Relaxed structures: Pm-3m LuPd(110) on P63/mmc Ru(10-11)

4 cells of LuPd(110) on 5 of Ru(10-11), with [1-1-2] along [4-51-3]; the film is strained by +1.3% and −0.6% in the plane and −0.2% along its normal. The learned potential PET-MAD placed the film on the substrate, for up to three pairs of terminations. DFT then relaxed up to 6 Å on each side of the interface, with the rest of the substrate held and the rest of the film rigid, and the same atoms of each slab alone.

The interface (20 Lu, 20 Pd and 60 Ru atoms), relaxed in r2SCAN+rVV10:
100
Lattice="-6.7479 -4.8653 0 6.7479 -4.8653 0 0 0 35.84" pbc="T T F"
Ru -5.4 -5.038 6.848
Ru -2.7 -5.038 6.848
Ru -0.001 -5.038 6.848
Ru 2.698 -5.038 6.848
Ru 5.397 -5.038 6.848
Ru -1.35 -7.259 7.132
Ru 1.349 -7.259 7.132
Ru -2.699 -2.393 7.132
Ru 0 -2.393 7.132
Ru 2.699 -2.393 7.132
Ru -0.002 -8.813 8.804
Ru -4.051 -3.947 8.804
Ru -1.352 -3.947 8.804
Ru 1.348 -3.947 8.804
Ru 4.047 -3.947 8.804
Ru -2.7 -6.187 9.108
Ru 0 -6.187 9.108
Ru 2.699 -6.187 9.108
Ru -1.35 -1.321 9.108
Ru 1.349 -1.321 9.108
Ru -1.35 -7.674 10.858
Ru 1.349 -7.674 10.858
Ru -2.7 -2.808 10.858
Ru -0.001 -2.808 10.858
Ru 2.698 -2.808 10.858
Ru -4.049 -5.054 11.194
Ru -1.35 -5.054 11.194
Ru 1.349 -5.054 11.194
Ru 4.048 -5.054 11.194
Ru -0.001 -0.188 11.194
Ru -2.698 -6.556 12.895
Ru 0.002 -6.559 12.887
Ru 2.698 -6.558 12.886
Ru -1.353 -1.693 12.889
Ru 1.348 -1.69 12.896
Ru -5.401 -3.937 13.224
Ru -2.697 -3.938 13.224
Ru 0.003 -3.939 13.228
Ru 2.698 -3.942 13.23
Ru 5.394 -3.938 13.227
Ru -4.05 -5.407 14.905
Ru -1.358 -5.399 14.919
Ru 1.343 -5.393 14.93
Ru 4.057 -5.394 14.928
Ru 0.007 -0.537 14.916
Ru -2.697 -7.683 15.32
Ru 0.003 -7.661 15.302
Ru 2.698 -7.648 15.303
Ru -1.352 -2.802 15.304
Ru 1.347 -2.821 15.325
Ru -5.379 -4.347 16.94
Ru -2.73 -4.34 16.948
Ru -0.046 -4.311 17.006
Ru 2.707 -4.304 17.028
Ru 5.447 -4.315 16.992
Ru -4.041 -6.564 17.236
Ru -1.32 -6.537 17.233
Ru 1.354 -6.487 17.239
Ru 4.038 -6.496 17.235
Ru -0.032 -1.683 17.236
Lu 1.178 -3.134 19.294
Lu 4.347 -3.144 19.305
Lu 0.98 -8.081 19.386
Lu -2.117 -3.203 19.359
Pd 2.757 -5.634 19.53
Pd -0.457 -5.538 19.55
Pd -3.943 -5.341 19.544
Pd -0.719 -0.617 19.56
Pd -3.949 -3.192 21.743
Pd -0.664 -8.074 21.777
Lu 1.107 -5.651 21.791
Lu -5.655 -5.623 21.764
Lu -2.27 -5.624 21.763
Lu 4.456 -5.648 21.784
Pd -0.521 -3.216 21.787
Pd 2.772 -3.227 21.811
Lu -2.278 -8.07 24.167
Lu 1.096 -8.07 24.167
Pd -3.965 -5.637 24.167
Pd -0.591 -5.637 24.167
Pd 2.783 -5.637 24.167
Lu -2.278 -3.205 24.167
Lu 1.096 -3.205 24.167
Pd -0.591 -0.772 24.167
Lu -5.654 -5.645 26.514
Lu -2.28 -5.645 26.514
Lu 1.094 -5.645 26.514
Lu 4.468 -5.645 26.514
Pd -0.591 -8.079 26.65
Pd -3.965 -3.213 26.65
Pd -0.591 -3.213 26.65
Pd 2.783 -3.213 26.65
Pd -3.966 -5.655 28.732
Pd -0.592 -5.655 28.732
Pd 2.782 -5.655 28.732
Pd -0.592 -0.79 28.732
Lu -2.28 -8.084 28.974
Lu 1.094 -8.085 28.974
Lu -2.28 -3.219 28.974
Lu 1.094 -3.219 28.974

The strained slab of Pm-3m LuPd(110) alone (20 Lu and 20 Pd atoms), relaxed in r2SCAN+rVV10:
40
Lattice="-6.7479 -4.8653 0 6.7479 -4.8653 0 0 0 23.04" pbc="T T F"
Lu -2.272 -8.081 6.722
Lu 1.102 -8.081 6.722
Lu -2.272 -3.215 6.722
Lu 1.102 -3.215 6.722
Pd -3.959 -5.649 6.977
Pd -0.585 -5.649 6.977
Pd 2.789 -5.649 6.977
Pd -0.585 -0.783 6.977
Pd -0.585 -8.081 9.058
Lu -5.646 -5.648 9.138
Lu -2.272 -5.648 9.138
Lu 1.102 -5.648 9.138
Lu 4.476 -5.648 9.138
Pd -3.959 -3.216 9.058
Pd -0.585 -3.216 9.058
Pd 2.789 -3.216 9.058
Lu -2.272 -8.08 11.518
Lu 1.102 -8.08 11.518
Pd -3.959 -5.647 11.518
Pd -0.585 -5.647 11.518
Pd 2.789 -5.647 11.518
Lu -2.272 -3.214 11.518
Lu 1.102 -3.214 11.518
Pd -0.585 -0.782 11.518
Lu -5.647 -5.655 13.866
Lu -2.273 -5.655 13.866
Lu 1.101 -5.655 13.866
Lu 4.475 -5.655 13.866
Pd -0.585 -8.088 14.002
Pd -3.959 -3.223 14.002
Pd -0.585 -3.223 14.002
Pd 2.789 -3.223 14.002
Pd -3.96 -5.665 16.084
Pd -0.586 -5.665 16.084
Pd 2.788 -5.665 16.084
Pd -0.586 -0.799 16.084
Lu 1.1 -8.094 16.325
Lu -2.274 -3.229 16.325
Lu 1.1 -3.229 16.325
Lu 4.474 -3.229 16.325
